Relaxed crystal structures

Tl4Sn5S12 (P-1), relaxed in r2SCAN+rVV10:
{"group": "P-1", "cell": {"a": 7.348, "b": 9.589, "c": 17.066, "alpha": 104.83, "beta": 89.99, "gamma": 112.2}, "sites": [["Tl", "2i", 0.086, 0.364, 0.389], ["Tl", "2i", 0.1241, 0.0174, 0.8525], ["Tl", "2i", 0.1906, 0.7288, 0.2947], ["Tl", "2i", 0.391, 0.024, 0.1472], ["Sn", "2i", 0.1722, 0.069, 0.5859], ["Sn", "2i", 0.1895, 0.6299, 0.9464], ["Sn", "2i", 0.3133, 0.3787, 0.0589], ["Sn", "2i", 0.3872, 0.5344, 0.7281], ["Sn", "2i", 0.4806, 0.1766, 0.4069], ["S", "2i", 0.0269, 0.8177, 0.4771], ["S", "2i", 0.0339, 0.827, 0.984], ["S", "2i", 0.1639, 0.5895, 0.0933], ["S", "2i", 0.1646, 0.0594, 0.3294], ["S", "2i", 0.1938, 0.6683, 0.8016], ["S", "2i", 0.2317, 0.2633, 0.7244], ["S", "2i", 0.2826, 0.3435, 0.2038], ["S", "2i", 0.3114, 0.9342, 0.6724], ["S", "2i", 0.3291, 0.4158, 0.9123], ["S", "2i", 0.3812, 0.5458, 0.5886], ["S", "2i", 0.4582, 0.173, 0.0094], ["S", "2i", 0.4891, 0.7952, 0.4503]]}

Tl2S (Fd-3m), relaxed in r2SCAN+rVV10:
{"group": "Fd-3m", "origin": 2, "cell": {"a": 11.288}, "sites": [["Tl", "32e", 0.244, 0.244, 0.244], ["S", "16d", 0.5, 0.5, 0.5]]}

Tl2S (Cmce), relaxed in r2SCAN+rVV10:
{"group": "Cmce", "cell": {"a": 15.928, "b": 22.433, "c": 7.932}, "sites": [["Tl", "16g", 0.3802, 0.0041, 0.7197], ["Tl", "16g", 0.2676, 0.8716, 0.0112], ["Tl", "16g", 0.8689, 0.7484, 0.7211], ["Tl", "8f", 0, 0.8928, 0.5247], ["Tl", "8f", 0, 0.8638, 0.0486], ["S", "16g", 0.1256, 0.875, 0.7931], ["S", "8d", 0.2693, 0, 0], ["S", "8f", 0, 0.7315, 0.9658]]}

Tl4S3 (Pnma), relaxed in r2SCAN:
{"group": "Pnma", "cell": {"a": 14.244, "b": 4.172, "c": 13.949}, "sites": [["Tl", "4c", 0.26, 0.25, 0.3158], ["Tl", "4c", 0.5786, 0.25, 0.4017], ["Tl", "4c", 0.3352, 0.25, 1.0093], ["Tl", "4c", 0.551, 0.25, 0.7962], ["S", "4c", 0.5716, 0.25, 0.616], ["S", "4c", 0.7234, 0.25, 0.8495], ["S", "4c", 0.0278, 0.25, 0.3699]]}

Tl2S (P31m), relaxed in r2SCAN:
{"group": "P31m", "cell": {"a": 7.124, "c": 6.273}, "sites": [["Tl", "3c", 0.2954, 0, 0], ["Tl", "3c", 0.6304, 0, 0.4683], ["S", "1a", 0, 0, 0.6482], ["S", "2b", "1/3", "2/3", 0.7746]]}

SnS (P213), relaxed in r2SCAN+rVV10:
{"group": "P2_13", "cell": {"a": 11.709}, "sites": [["Sn", "4a", 0.0241, 0.0241, 0.0241], ["Sn", "4a", 0.4736, 0.4736, 0.4736], ["Sn", "12b", 0.9961, 0.2776, 0.2216], ["Sn", "12b", 0.4816, 0.2312, 0.2782], ["S", "4a", 0.2109, 0.2109, 0.2109], ["S", "4a", 0.7988, 0.7988, 0.7988], ["S", "12b", 0.3047, 0.9433, 0.994], ["S", "12b", 0.8042, 0.0569, 0.9895]]}

Tl4SnS3 (P4/ncc), relaxed in r2SCAN:
{"group": "P4/ncc", "origin": 2, "cell": {"a": 8.049, "c": 14.106}, "sites": [["Tl", "16g", 0.4079, 0.8948, 0.3945], ["Sn", "4c", 0.25, 0.25, 0.2603], ["S", "4c", 0.25, 0.25, 0.0827], ["S", "8f", 0.4198, 0.5802, 0.25]]}

TlS (C2/c), relaxed in r2SCAN+rVV10:
{"group": "C2/c", "cell": {"a": 11.088, "b": 11.07, "c": 15.016, "beta": 109.05}, "sites": [["Tl", "8f", 0.425, 0.2523, 0.119], ["Tl", "8f", 0.1839, 0.0002, 0.6259], ["Tl", "8f", 0.4257, 0.1408, 0.8561], ["Tl", "8f", 0.1767, 0.1138, 0.3646], ["S", "4e", 0, 0.9788, 0.25], ["S", "4e", 0, 0.4979, 0.25], ["S", "8f", 0.1846, 0.45, 0.0357], ["S", "8f", 0.2662, 0.2428, 0.2638], ["S", "8f", 0.436, 0.2929, 0.5312]]}
